Relaxed surfaces of Cs2TlBr5 (Pnma)

Miller indices refer to the conventional cell with roughly a = 13.3 Å, b = 7.8 Å, c = 23.5 Å. A slab's termination, or an adsorbate's site, needn't be the most stable one. Unless it was free, the lattice is the bulk crystal's, which may come from another functional.

A (311) slab (200 Br, 80 Cs and 40 Tl atoms), relaxed in r2SCAN+rVV10 with the first 104 atoms held:
320
Lattice="24.5839 0 0 -7.3739 25.7587 0 0 0 38.3172" pbc="T T F"
Cs 14.9 14.905 16.304
Br 11.242 15.88 16.301
Tl 18.432 6.655 16.44
Br -0.181 25.724 16.357
Cs 14.415 24.128 16.52
Br 3.619 24.712 16.513
Br 17.736 17.858 16.643
Br 3.524 0.71 16.708
Br -0.079 6.412 16.692
Tl 6.023 11.22 16.707
Br 20.967 12.225 16.747
Br 7.297 23.571 16.716
Cs 2.608 14.598 16.818
Br 18.26 3.942 16.863
Br 10.707 5.429 16.912
Cs 15.187 9.86 16.952
Br 11.186 22.604 16.974
Tl 1.225 23.464 17.049
Tl 15.857 19.535 17.162
Cs 7.039 6.505 17.276
Cs 10.171 12.497 17.264
Tl -6.021 25.226 17.378
Tl 8.612 21.297 17.491
Cs 2.023 9.142 17.588
Br 6.503 13.573 17.628
Br -1.35 22.156 17.566
Cs 14.602 4.403 17.722
Br -1.05 15.06 17.678
Br 20.826 6.777 17.793
Tl 11.187 7.782 17.833
Br 17.289 12.589 17.848
Br 13.686 18.292 17.833
Br 2.539 21.19 17.824
Br 24.058 1.144 17.897
Br 6.218 20.048 18.027
Cs -4.579 20.632 18.021
Tl -1.222 12.347 18.1
Br 5.968 3.121 18.239
Cs 2.31 4.097 18.236
Br 10.018 19.036 18.183
Cs 9.7 1.97 18.614
Br -1.34 9.663 18.631
Br 13.409 1.063 18.654
Br 20.191 1.249 18.651
Cs 9.399 25.656 18.692
Br 17.026 7.12 18.758
Br 5.441 9.748 18.796
Br 13.4 12.822 18.821
Br 16.337 21.464 18.794
Cs 19.802 15.277 18.869
Br 9.308 9.035 19.062
Br 1.394 17.553 19.072
Br 13.358 7.782 19.246
Br 5.445 16.3 19.255
Cs 19.534 10.059 19.448
Br 22.999 3.872 19.524
Br 1.352 12.514 19.496
Br 9.311 15.588 19.521
Br -2.274 18.216 19.56
Cs -2.02 25.438 19.625
Br 16.093 15.673 19.686
Cs 5.052 23.366 19.703
Br -5.439 24.087 19.666
Br 1.343 24.273 19.663
Br 4.734 6.299 20.134
Cs 12.442 21.239 20.081
Br 8.784 22.214 20.078
Tl 15.974 12.988 20.217
Cs 19.331 4.704 20.297
Br 8.535 5.287 20.29
Br 15.279 24.192 20.42
Br 12.213 4.146 20.493
Br 1.066 7.044 20.485
Br -2.537 12.746 20.469
Tl 3.565 17.554 20.484
Br 18.51 18.559 20.524
Br 15.802 10.276 20.64
Cs 0.15 20.932 20.595
Br 8.249 11.763 20.689
Cs 12.729 16.194 20.73
Br 16.102 3.179 20.751
Tl 6.14 4.039 20.826
Tl 20.773 0.11 20.939
Cs 7.713 18.831 21.041
Cs 4.581 12.839 21.053
Tl -1.105 5.801 21.155
Tl 13.528 1.872 21.268
Br 3.566 2.732 21.343
Cs -0.435 15.476 21.365
Br 4.045 19.906 21.405
Cs 12.144 10.737 21.499
Br -3.508 21.394 21.455
Br 7.455 1.765 21.601
Br 18.369 13.111 21.57
Tl 8.729 14.116 21.61
Br 14.831 18.923 21.625
Br 11.228 24.626 21.61
Br 21.6 7.478 21.674
Br 11.133 0.623 21.804
Cs 0.337 1.207 21.798
Tl -3.68 18.681 21.877
Br 3.51 9.455 22.016
Cs -0.148 10.431 22.013
Br 7.56 25.37 21.96
Br 14.612 20.685 7.239
Br 9.541 21.964 7.88
Br -1.946 10.438 8.462
Br 0.921 13.779 9.035
Br 12.009 10.402 9.221
Br 15.431 16.923 9.189
Tl 15.768 19.507 9.189
Br 8.182 18.342 9.298
Cs 12.676 23.171 9.506
Br 16.154 10.314 9.605
Cs 4.622 19.389 9.766
Tl -1.08 12.367 9.896
Br 18.163 20.084 9.921
Br 2.972 9.801 10.018
Tl 8.703 20.801 10.026
Br 14.215 6.495 10.09
Tl 13.954 9.03 10.186
Cs 11.881 17.612 10.2
Br 15.109 25.542 10.337
Br -2.79 14.267 10.428
Cs 0.197 8.079 10.533
Br 3.54 16.148 10.649
Cs -0.141 16.941 10.693
Br 10.848 14.186 11.029
Br 17.616 14.447 11.036
Br 6.717 22.04 11.097
Br 18.506 0.18 11.248
Cs 14.2 13.09 11.16
Br 6.125 5.406 11.266
Cs 7.192 15.033 11.302
Br 14.398 20.237 11.322
Cs 0.184 2.495 11.597
Br 10.549 3.666 11.642
Br 10.746 20.896 11.636
Br 7.123 1.837 11.667
Br -4.045 17.115 11.804
Br 2.453 5.478 11.926
Br 6.49 11.662 11.882
Cs 3.052 12.619 11.893
Br 14.346 3.142 12.013
Br 21.156 2.984 12.13
Br -0.499 11.407 12.262
Cs 17.135 23.304 12.27
Br 2.278 19.356 12.443
Tl 8.159 4.342 12.476
Cs 9.759 10.65 12.459
Tl 20.917 0.332 12.607
Cs 4.925 8.51 12.628
Br -4.834 25.682 12.592
Cs 17.439 8.712 12.653
Br 20.194 11.402 12.729
Br -1.423 20.218 12.72
Br 13.672 9.483 12.776
Cs 16.942 17.738 12.776
Br 6.061 18.37 12.77
Br -1.23 5.914 13.029
Br 9.716 17.264 12.988
Br 5.757 24.933 12.991
Br 13.588 16.309 13.116
Br 13.363 23.329 13.105
Cs 17.795 3.408 13.193
Tl 18.373 13.161 13.164
Tl 3.662 17.115 13.295
Br 8.945 6.95 13.363
Cs 12.411 6.054 13.549
Cs 9.562 0.439 13.62
Tl -3.468 18.884 13.576
Cs 4.433 2.92 13.691
Tl 11.034 14.991 13.728
Br 1.089 15.897 13.805
Tl 13.721 1.499 13.931
Br 1.366 8.721 13.947
Cs 9.676 23.894 13.899
Br 19.726 6.29 14.035
Br 16.179 12.006 13.999
Br -5.407 20.558 13.989
Br 23.262 0.408 14.097
Br 4.943 14.862 14.082
Cs -2.1 14.215 14.213
Tl 1.233 6.018 14.312
Br 12.461 12.736 14.339
Br 8.681 13.741 14.301
Cs -2.505 23.733 14.33
Br 1.103 22.6 14.422
Br 1.094 3.329 14.933
Br 18.844 15.07 14.862
Br 8.476 20.508 14.86
Br 15.297 20.647 14.855
Cs 4.813 21.457 14.896
Br 19.531 0.755 14.996
Br 7.867 3.591 15.037
Br 15.86 6.523 15.02
Cs 11.831 19.395 14.951
Cs -2.268 8.955 15.135
Br 11.924 2.711 15.339
Br 3.842 11.279 15.314
Br 15.847 1.384 15.425
Br 7.844 9.835 15.508
Br 3.785 6.211 15.637
Cs 22.001 3.727 15.689
Br 11.745 9.306 15.775
Br 0.198 11.884 15.818
Cs 0.427 19.214 15.775
Br -6.457 23.224 15.813
Br -2.931 17.752 15.85
Br 3.76 18.001 15.873
Br 18.573 9.354 15.954
Cs 7.481 17.063 16.019
Cs 7.271 8.273 22.298
Br 10.992 7.335 22.444
Br -3.82 15.981 22.363
Br 21.209 2.112 22.504
Cs 14.325 6.122 22.542
Br 17.683 7.584 22.467
Br 14.554 13.451 22.499
Br 3.007 16.03 22.542
Cs 17.335 21.608 22.628
Br 10.967 19.125 22.681
Br 6.909 15.5 22.809
Br -1.095 23.952 22.892
Br 10.91 14.057 23.003
Br 2.829 22.625 22.978
Cs 17.02 16.381 23.182
Br -1.108 18.813 23.297
Br 6.885 21.745 23.281
Br -4.779 24.58 23.321
Cs 9.939 3.879 23.421
Cs 2.921 5.941 23.366
Br 13.658 22.007 23.385
Br -0.545 4.689 23.462
Br 6.276 4.828 23.457
Br 20.492 10.266 23.455
Br 13.649 2.736 23.896
Cs 17.257 1.602 23.987
Br 6.071 11.595 24.016
Br 2.291 12.6 23.978
Tl 13.519 19.317 24.005
Cs 16.852 11.12 24.104
Br 9.809 10.474 24.236
Br 16.074 24.928 24.221
Br 20.159 4.777 24.328
Br -1.427 13.33 24.319
Br -4.974 19.045 24.282
Cs 5.077 1.442 24.418
Br 13.386 16.615 24.37
Tl 1.031 23.837 24.387
Br 13.663 9.439 24.512
Tl 3.718 10.345 24.59
Cs 10.319 22.416 24.626
Tl 18.22 6.452 24.741
Cs 5.19 24.897 24.698
Cs 2.341 19.282 24.769
Tl 11.09 8.221 25.022
Br 5.807 18.385 24.955
Cs -3.043 21.928 25.124
Br 1.389 2.007 25.212
Br 1.165 9.026 25.201
Tl 20.963 12.175 25.153
Br 8.995 0.403 25.326
Br 5.036 8.072 25.33
Br 15.982 19.422 25.288
Br 8.691 6.966 25.547
Cs 22.394 7.597 25.541
Br 1.08 15.853 25.541
Br 16.175 5.117 25.597
Br 19.142 13.934 25.588
Cs -2.687 16.623 25.665
Cs 9.827 16.826 25.689
Tl -6.165 25.004 25.711
Br 12.212 25.413 25.725
Tl 6.593 20.994 25.841
Br 12.474 5.98 25.874
Cs 4.993 14.686 25.858
Cs 22.201 2.031 26.047
Br 15.251 13.928 26.055
Br 18.18 22.352 26.188
Br 0.407 22.194 26.304
Cs 11.7 12.717 26.424
Br 8.262 13.674 26.435
Br 12.299 19.858 26.392
Br 18.797 8.221 26.514
Br 4.006 4.439 26.681
Br 4.203 21.67 26.675
Cs 14.568 22.84 26.72
Br 7.63 23.499 26.651
Br 0.354 5.099 26.995
Cs 7.56 10.302 27.015
Br 8.627 19.93 27.051
Br -3.754 25.156 27.069
Br 8.036 3.296 27.22
Cs 0.552 12.246 27.157
Br -2.864 10.889 27.281
Br 3.904 11.15 27.288
Cs 14.894 8.395 27.624
Br 11.212 9.188 27.669
Cs 14.555 17.257 27.784
Br 17.542 11.068 27.889
Br 16.853 25.553 27.98
Cs 2.871 7.724 28.117
Tl 0.798 16.306 28.132
Br 0.537 18.841 28.227
Tl 6.049 4.534 28.291
Br 11.78 15.534 28.299
Br 21.173 5.252 28.396
Tl 15.832 12.969 28.422
Cs 10.13 5.946 28.551
Br -1.402 15.021 28.712
Cs 2.077 2.165 28.811
Br 6.571 6.994 29.019
Tl -1.015 5.829 29.128
Br -0.679 8.413 29.128
Br 2.743 14.933 29.096
Br 13.831 11.557 29.282
Br 16.698 14.898 29.856
Br 5.211 3.372 30.437
Br 0.14 4.651 31.079

A (013) slab (80 Br, 32 Cs and 16 Tl atoms), relaxed in r2SCAN+rVV10 with the first 52 atoms held:
128
Lattice="13.1927 0 0 0 32.9815 0 0 0 29.2759" pbc="T T F"
Br 12.009 0.525 12.415
Br 7.78 17.015 12.415
Cs 1.585 11.809 12.706
Br 4.818 14.138 12.667
Cs 5.012 28.3 12.706
Br 1.778 30.628 12.667
Cs 9.596 6.523 12.916
Br 12.107 9.195 12.913
Cs 10.193 23.013 12.916
Br 7.682 25.686 12.913
Br 2.577 1.709 13.6
Br 4.02 18.2 13.6
Tl 0.745 7.324 13.717
Br 1.086 15.466 13.687
Tl 5.852 23.814 13.717
Br 5.511 31.956 13.687
Br 11.348 12.877 13.774
Br 8.441 29.368 13.774
Br 8.374 10.215 14.241
Br 11.415 26.706 14.241
Cs 6.14 2.422 14.313
Cs 0.456 18.913 14.313
Cs 5.057 7.994 14.387
Cs 1.54 24.484 14.387
Br 2.497 5.356 14.508
Br 4.099 21.847 14.508
Br 9.093 0.138 14.768
Br 10.696 16.629 14.768
Cs 8.136 13.992 14.889
Cs 11.653 30.483 14.889
Cs 12.736 3.073 14.963
Br 4.818 11.77 15.035
Cs 7.053 19.563 14.963
Br 1.778 28.261 15.035
Br 1.844 9.108 15.502
Br 4.752 25.599 15.502
Br 12.107 6.52 15.589
Tl 12.448 14.662 15.559
Br 7.682 23.011 15.589
Tl 7.341 31.153 15.559
Br 9.173 3.785 15.676
Br 10.616 20.276 15.676
Br 1.086 12.79 16.363
Cs 3.597 15.463 16.359
Br 5.511 29.281 16.363
Cs 2.999 31.954 16.359
Br 8.374 7.848 16.609
Cs 11.608 10.176 16.57
Br 11.415 24.339 16.609
Cs 8.181 26.667 16.57
Br 5.412 4.97 16.86
Br 1.184 21.461 16.86
Br 5.401 4.392 8.258
Br 1.196 20.882 8.258
Br 8.554 1.61 8.408
Br 11.235 18.101 8.408
Br 9.004 5.532 9.302
Cs 6.062 7.652 9.294
Br 10.786 22.023 9.302
Cs 0.534 24.143 9.294
Br 1.697 1.009 9.546
Br 4.9 17.5 9.546
Cs 11.587 2.99 9.576
Cs 8.202 19.481 9.576
Tl 7.319 3.482 9.961
Tl 12.471 19.973 9.961
Br 9.172 9.269 10.22
Br 10.617 25.76 10.22
Br 5.539 1.667 10.911
Br 1.057 18.158 10.911
Cs 3.023 4.359 11.034
Cs 3.573 20.85 11.034
Br 8.424 13.416 11.166
Br 11.365 29.907 11.166
Cs 11.409 15.857 11.342
Cs 8.381 32.347 11.342
Br 5.407 10.454 11.461
Br 1.19 26.945 11.461
Br 2.525 8.087 11.721
Br 4.071 24.578 11.721
Tl 7.974 10.954 11.77
Tl 11.815 27.445 11.77
Tl 1.374 0.083 11.933
Tl 5.222 16.573 11.933
Br 12.842 5.292 11.96
Br 6.947 21.783 11.96
Br 9.059 2.885 12.072
Br 6.213 5.477 12.109
Br 10.73 19.376 12.072
Br 0.383 21.967 12.109
Br 12.81 0.018 17.167
Br 2.463 2.609 17.204
Br 6.979 16.509 17.167
Br 4.134 19.1 17.204
Br 6.246 0.202 17.316
Tl 7.971 5.412 17.342
Br 0.351 16.693 17.316
Tl 11.819 21.903 17.342
Tl 5.218 11.031 17.506
Tl 1.378 27.522 17.506
Br 10.667 13.898 17.554
Br 9.122 30.389 17.554
Br 7.786 11.532 17.815
Br 12.003 28.022 17.815
Cs 1.784 6.129 17.934
Cs 4.812 22.619 17.934
Br 4.769 8.569 18.11
Br 1.828 25.06 18.11
Cs 9.62 1.136 18.242
Cs 10.17 17.626 18.242
Br 12.135 3.828 18.365
Br 7.654 20.318 18.365
Br 4.021 12.717 19.056
Br 2.575 29.207 19.056
Tl 0.722 2.012 19.315
Tl 5.874 18.503 19.315
Cs 4.991 2.504 19.7
Br 8.293 4.486 19.73
Cs 1.605 18.995 19.7
Br 11.496 20.976 19.73
Cs 7.13 14.333 19.981
Br 4.189 16.453 19.974
Cs 12.659 30.824 19.981
Br 2.407 32.944 19.974
Br 1.958 3.885 20.868
Br 4.638 20.375 20.868
Br 11.997 1.103 21.018
Br 7.792 17.594 21.018

A (114) slab (120 Br, 48 Cs and 24 Tl atoms), relaxed in r2SCAN+rVV10 with the first 132 atoms held:
192
Lattice="15.3126 0 0 0.4722 35.5191 0 0 0 34.2079" pbc="T T F"
Br 4.76 19.08 12.588
Br 13.993 11.525 12.658
Br 10.877 13.901 12.694
Br 1.434 21.458 12.719
Cs 11.696 34.265 12.683
Cs 5.579 3.281 12.827
Br 13.63 23.834 12.755
Br 7.947 28.662 13.2
Tl 10.446 29.804 13.308
Br 12.984 30.829 13.418
Br 3.023 33.224 13.534
Br 11.099 5.586 13.558
Br 5.416 10.04 13.573
Br 2.176 12.58 13.583
Cs 14.19 15.292 13.739
Br 11.236 17.597 13.736
Br 0.905 7.763 13.78
Tl 11.494 11.475 13.805
Br 8.06 35.479 13.773
Cs 8.469 19.862 13.854
Cs 4.558 22.965 13.909
Cs 14.187 27.398 13.901
Cs 8.486 8.014 14.001
Br 1.776 25.24 14.026
Tl 2.256 30.811 13.986
Br 12.614 1.937 14.252
Cs 9.508 25.424 14.305
Br 2.384 4.162 14.419
Br 4.452 29.433 14.372
Br 5.851 14.103 14.719
Br 8.956 11.442 14.835
Br 9.499 31.882 14.845
Br 12.013 8.99 14.865
Tl 4.371 12.007 14.895
Tl 3.993 18.301 14.915
Br 11.664 21.317 14.946
Br 14.721 18.866 14.976
Br 14.65 33.944 14.965
Br 2.514 16.205 15.091
Br 3.913 0.875 15.438
Br 5.981 26.145 15.391
Cs 14.169 4.884 15.505
Br 11.063 28.37 15.558
Br 6.588 5.068 15.784
Cs 15.191 22.294 15.81
Tl 6.58 35.015 15.825
Cs 9.49 2.909 15.909
Cs 3.807 7.342 15.901
Cs 15.209 10.446 15.957
Tl 12.183 18.833 16.005
Br 7.46 22.545 16.03
Br 0.777 30.348 16.038
Br 12.441 12.711 16.075
Cs 9.487 15.016 16.071
Br 6.189 17.728 16.227
Br 2.949 20.268 16.237
Br 12.578 24.721 16.253
Br 5.813 32.603 16.277
Br 11.165 34.998 16.393
Tl 13.231 0.503 16.502
Br 0.418 1.646 16.61
Br 0.814 14.029 16.985
Cs 2.785 27.026 16.983
Br 10.047 6.473 17.056
Br 6.931 8.849 17.092
Br 12.8 16.407 17.116
Cs 7.75 29.214 17.08
Cs 12.453 31.561 17.128
Br 3.604 11.227 17.223
Br 9.684 18.783 17.152
Cs 2.105 33.749 17.225
Br 4.001 23.611 17.598
Tl 6.5 24.753 17.706
Br 9.038 25.777 17.815
Br 14.39 28.173 17.931
Br 7.153 0.535 17.955
Br 1.47 4.988 17.971
Br 13.542 7.528 17.981
Cs 10.244 10.241 18.137
Br 7.29 12.546 18.133
Br 12.271 2.711 18.178
Tl 7.547 6.423 18.203
Br 4.114 30.427 18.17
Cs 4.522 14.81 18.251
Cs 0.612 17.914 18.307
Cs 10.241 22.347 18.299
Cs 4.539 2.962 18.398
Br 13.143 20.189 18.424
Tl 13.623 25.76 18.383
Br 9.14 32.405 18.65
Cs 5.562 20.372 18.702
Br 0.506 24.381 18.77
Br 14.223 34.63 18.817
Br 1.905 9.052 19.117
Br 5.01 6.391 19.232
Br 5.553 26.831 19.243
Br 8.067 3.939 19.262
Tl 0.425 6.956 19.293
Tl 15.36 13.249 19.313
Br 7.718 16.266 19.343
Br 10.775 13.814 19.373
Br 10.704 28.893 19.363
Br 13.88 11.153 19.489
Br 2.034 21.094 19.789
Br 0.439 31.343 19.836
Cs 10.695 35.352 19.903
Br 7.117 23.319 19.956
Br 2.642 0.016 20.182
Cs 11.245 17.243 20.207
Tl 2.634 29.964 20.222
Cs 15.173 2.291 20.299
Cs 6.016 33.377 20.307
Cs 11.262 5.395 20.354
Tl 8.237 13.782 20.403
Br 3.513 17.494 20.428
Br 12.143 25.297 20.435
Br 8.495 7.659 20.472
Cs 5.54 9.964 20.469
Br 2.243 12.676 20.625
Br 14.315 15.217 20.635
Br 8.632 19.67 20.65
Br 1.867 27.551 20.674
Br 7.219 29.947 20.79
Tl 9.757 30.971 20.9
Br 12.256 32.113 21.008
Cs 14.152 21.975 21.381
Br 6.101 1.422 21.453
Br 2.985 3.798 21.489
Br 8.854 11.356 21.514
Br 5.738 13.732 21.55
Cs 8.507 26.51 21.525
Br 14.97 6.176 21.62
Br 8.947 24.064 8.093
Br 14.86 22.513 9.349
Br 11.645 5.201 9.386
Cs 12.322 25.075 9.619
Br 1.129 6.918 9.835
Tl 8.082 23.249 10.358
Br 3.331 23.816 10.512
Br 6.696 21.103 10.599
Br 15.618 26.318 10.557
Br 2.787 3.183 10.667
Br 9.899 31.406 11.101
Br 7.762 5.821 11.152
Tl 10.083 4.643 11.315
Cs 2.46 9.692 11.368
Tl 0.8 23.79 11.421
Cs 13.289 7.854 11.585
Br 10.394 10.114 11.555
Cs 3.78 27.079 11.658
Br 9.411 2.187 11.821
Cs 7.817 12.495 11.762
Br 10.24 22.666 11.784
Br 6.932 25.113 11.759
Br 11.295 27.555 11.81
Cs 13.373 20.423 11.875
Br 1.235 29.748 11.873
Tl 1.853 5.382 11.961
Br 14.633 4.433 12.055
Br 4.28 6.669 12.198
Cs 6.748 31.907 12.677
Cs 0.749 1.178 13.062
Cs 3.669 24.078 21.146
Cs 13.455 28.868 21.531
Br 15.451 18.587 22.01
Tl 2.565 19.874 22.247
Br 5.098 20.823 22.153
Cs 6.358 4.833 22.333
Br 3.656 31.027 22.335
Br 12.799 0.143 22.449
Br 9.491 2.59 22.424
Cs 11.914 12.761 22.446
Br 10.32 23.07 22.387
Br 8.908 33.22 22.398
Cs 6.442 17.402 22.623
Cs 1.11 33.696 22.55
Br 9.337 15.142 22.653
Tl 3.618 1.467 22.787
Cs 1.958 15.565 22.84
Tl 9.648 20.613 22.893
Br 11.969 19.435 23.056
Br 10.304 29.369 23.107
Br 1.632 22.074 23.541
Br 13.035 4.153 23.609
Br 1.087 1.44 23.696
Br 4.585 34.458 23.651
Tl 11.649 2.007 23.849
Br 3.29 18.338 24.373
Cs 7.409 0.181 24.589
Br 8.086 20.055 24.822
Br 4.871 2.743 24.859
Br 10.784 1.192 26.115

A (012) slab (80 Br, 32 Cs and 16 Tl atoms), relaxed in r2SCAN+rVV10 with the first 78 atoms held:
128
Lattice="13.1927 0 0 0 28.0294 0 0 0 33.0605" pbc="T T F"
Br 10.616 9.307 12.493
Br 11.415 13.473 12.611
Tl 1.364 16.818 12.829
Cs 8.136 2.99 12.954
Tl 0.745 24.251 13.113
Br 8.374 27.189 13.06
Br 12.009 17.329 13.17
Br 1.184 10.701 13.423
Br 4.818 0.84 13.533
Tl 12.448 3.778 13.479
Cs 5.057 25.039 13.639
Tl 11.828 11.211 13.763
Br 1.778 14.556 13.981
Cs 3.597 4.721 14.108
Br 2.577 18.723 14.099
Br 4.099 8.47 14.263
Br 2.497 22.477 14.274
Cs 5.012 12.281 14.476
Br 1.844 26.351 14.513
Br 1.086 2.101 14.635
Br 5.511 16.058 14.72
Cs 6.14 19.561 14.658
Br 6.965 5.822 14.842
Br 0.369 6.037 14.985
Br 12.107 23.83 15.106
Br 7.682 9.758 15.192
Cs 12.736 20.327 15.168
Br 8.441 13.538 15.314
Cs 11.608 27.608 15.351
Br 10.696 3.389 15.564
Br 9.093 17.411 15.552
Cs 10.193 7.138 15.719
Br 9.173 21.166 15.727
Br 8.374 25.332 15.845
Tl 5.232 0.648 16.064
Cs 11.653 14.849 16.188
Tl 5.852 8.08 16.347
Br 11.415 11.018 16.294
Br 7.78 1.158 16.404
Tl 7.341 15.637 16.713
Br 5.412 22.56 16.657
Br 1.778 12.699 16.767
Cs 1.54 8.869 16.873
Tl 7.961 23.07 16.997
Br 4.818 26.415 17.215
Br 4.02 2.552 17.333
Cs 2.999 16.58 17.342
Br 4.099 6.306 17.508
Br 2.497 20.329 17.497
Br 4.752 10.18 17.747
Cs 1.585 24.139 17.71
Cs 0.456 3.391 17.892
Br 5.511 13.96 17.869
Br 1.086 27.917 17.955
Br 12.824 17.681 18.076
Br 6.228 17.896 18.219
Br 7.682 7.659 18.34
Cs 7.053 4.156 18.402
Br 12.107 21.617 18.426
Br 11.348 25.396 18.548
Cs 8.181 11.437 18.585
Br 10.696 1.241 18.786
Br 9.093 15.248 18.798
Br 10.616 4.995 18.961
Cs 9.596 18.997 18.953
Br 11.415 9.162 19.079
Tl 1.364 12.507 19.298
Cs 8.136 26.708 19.422
Br 8.374 22.877 19.528
Br 12.009 13.017 19.638
Tl 0.745 19.939 19.581
Br 1.184 6.389 19.891
Tl 12.448 27.496 19.947
Br 4.818 24.558 20.001
Cs 5.057 20.728 20.107
Tl 11.828 6.9 20.231
Br 1.778 10.245 20.449
Br 2.577 14.411 20.567
Br 5.389 20.314 8.351
Cs 5.965 23.731 8.787
Br 8.546 17.621 9.022
Br 8.975 21.652 9.131
Br 9.073 25.54 9.304
Br 8.196 1.801 9.537
Cs 11.585 19.205 9.873
Tl 7.314 19.759 10.19
Br 1.692 17.226 10.299
Br 5.307 26.934 10.334
Tl 7.881 27.484 10.511
Br 2.56 24.548 10.999
Cs 3.018 20.812 11.074
Cs 1.565 0.288 11.495
Br 1.218 4.168 11.481
Br 5.548 18.146 11.479
Cs 0.476 7.584 11.725
Br 12.845 21.863 11.801
Br 6.222 22.11 11.935
Br 12.166 25.861 11.868
Br 11.399 1.638 12.14
Br 10.753 5.553 12.322
Cs 8.4 15.979 12.331
Br 9.071 19.574 12.366
Cs 9.623 23.326 12.43
Cs 3.57 0.392 20.63
Br 4.122 4.144 20.695
Cs 4.793 7.739 20.73
Br 2.44 18.165 20.739
Br 1.794 22.079 20.921
Br 6.971 1.607 21.126
Br 1.026 25.886 21.193
Br 0.348 1.854 21.26
Cs 12.717 16.134 21.335
Br 7.645 5.571 21.582
Br 11.975 19.549 21.579
Cs 11.628 23.429 21.566
Cs 10.175 2.906 21.986
Br 10.633 27.199 22.061
Tl 5.312 24.263 22.55
Br 7.886 24.814 22.726
Br 11.501 6.492 22.762
Tl 5.879 3.959 22.87
Cs 1.608 4.512 23.188
Br 4.997 21.917 23.523
Br 4.12 26.208 23.757
Br 4.218 2.066 23.929
Br 4.647 6.097 24.039
Cs 7.228 28.016 24.274
Br 7.803 3.404 24.709

A (111) slab (80 Br, 32 Cs and 16 Tl atoms), relaxed in r2SCAN+rVV10 with the first 74 atoms held:
128
Lattice="15.3126 0 0 3.9462 24.2651 0 0 0 31.9628" pbc="T T F"
Cs 11.943 3.379 12.539
Br 12.512 10.499 12.648
Br 12.271 19.299 12.618
Br 15.138 5.195 12.664
Cs 4.539 19.629 12.667
Cs 3.353 6.484 12.859
Br 10.934 6.815 12.907
Br 10.693 15.615 12.878
Br 8.067 20.919 12.861
Cs 11.262 22.734 12.987
Tl 9.974 9.58 13.113
Tl 1.784 10.793 13.134
Br 9.027 12.159 13.273
Br 7.475 8.562 13.643
Br 7.153 17.351 13.615
Br 14.97 24.078 13.624
Br 14.71 1.415 13.672
Br 2.882 3.154 14.023
Br 5.341 13.542 14.083
Br 3.98 9.846 14.208
Tl 7.467 2.647 14.279
Br 6.423 5.016 14.319
Cs 16.946 15.019 14.255
Cs 15.173 20.099 14.627
Br 18.297 22.011 14.807
Tl 15.657 3.686 14.905
Cs 13.715 7.882 14.919
Cs 6.298 23.747 14.928
Br 15.617 11.519 15.108
Br 13.75 16.625 15.112
Cs 11.981 13.131 15.363
Br 5.988 0.983 15.566
Cs 10.223 17.821 15.632
Br 9.663 2.879 15.692
Br 10.591 9.599 15.781
Br 17.954 18.127 15.766
Br 13.158 4.268 15.894
Br 6.101 19.998 16.069
Br 1.304 6.139 16.197
Br 8.668 14.666 16.182
Cs 9.036 6.444 16.331
Br 9.596 21.386 16.271
Br 13.271 23.282 16.397
Cs 7.277 11.134 16.6
Br 5.508 7.641 16.851
Br 3.642 12.746 16.855
Cs 12.961 0.518 17.035
Cs 5.544 16.383 17.044
Tl 3.601 20.579 17.058
Br 0.962 2.254 17.156
Cs 4.086 4.166 17.336
Br 12.836 19.249 17.644
Cs 2.313 9.246 17.708
Tl 11.791 21.619 17.684
Br 15.279 14.419 17.755
Br 13.918 10.723 17.88
Br 16.376 21.111 17.94
Br 4.288 0.187 18.339
Br 12.106 6.914 18.348
Br 11.784 15.704 18.32
Br 4.549 22.851 18.291
Br 10.232 12.106 18.69
Tl 17.475 13.473 18.829
Tl 9.284 14.686 18.85
Cs 7.996 1.531 18.976
Br 11.192 3.347 19.102
Br 8.566 8.65 19.085
Br 8.325 17.45 19.056
Cs 15.906 17.781 19.104
Cs 14.719 4.636 19.296
Br 6.987 4.966 19.344
Br 6.747 13.767 19.315
Br 4.121 19.07 19.298
Cs 7.316 20.886 19.424
Cs 3.864 22.203 8.413
Br 6.914 23.881 8.368
Cs 13.633 19.739 9.458
Br 6.406 20.034 9.456
Br 10.106 21.6 9.625
Br 12.421 16.499 9.682
Br 13.288 0.934 9.892
Br 13.502 23.328 9.852
Br 9.387 9.697 10.404
Br 7.534 14.55 10.357
Cs 11.149 12.935 10.487
Tl 7.608 22.35 10.535
Cs 9.285 18.192 10.717
Cs 1.551 2.053 10.857
Br 16.714 21.125 11.023
Tl 15.706 23.541 11.209
Cs 6.244 11.062 11.448
Br 2.573 12.57 11.446
Br 3.852 16.27 11.419
Br 5 22.942 11.589
Br 15.646 17.641 11.797
Br 4.521 0.344 11.857
Br 8.219 1.996 11.906
Br 16.036 8.757 11.938
Br 14.162 13.955 12.254
Tl 6.087 15.328 12.365
Tl 13.234 16.494 12.383
Tl 6.025 7.771 19.58
Tl 13.172 8.937 19.597
Br 5.097 10.31 19.709
Br 3.223 15.508 20.025
Br 11.04 22.269 20.056
Br 14.738 23.921 20.106
Br 3.613 6.624 20.166
Br 14.259 1.323 20.374
Br 15.407 7.995 20.544
Br 16.686 11.695 20.517
Cs 13.015 13.203 20.514
Tl 3.553 0.724 20.754
Br 2.545 3.14 20.94
Cs 17.708 22.212 21.106
Cs 9.974 6.073 21.246
Tl 11.651 1.915 21.428
Cs 8.109 11.331 21.476
Br 11.725 9.715 21.606
Br 9.872 14.568 21.559
Br 5.756 0.937 22.111
Br 5.97 23.331 22.071
Br 9.153 2.665 22.338
Br 6.837 7.766 22.281
Br 12.852 4.231 22.507
Cs 5.625 4.526 22.504
Br 12.344 0.384 23.595
Cs 15.395 2.063 23.55
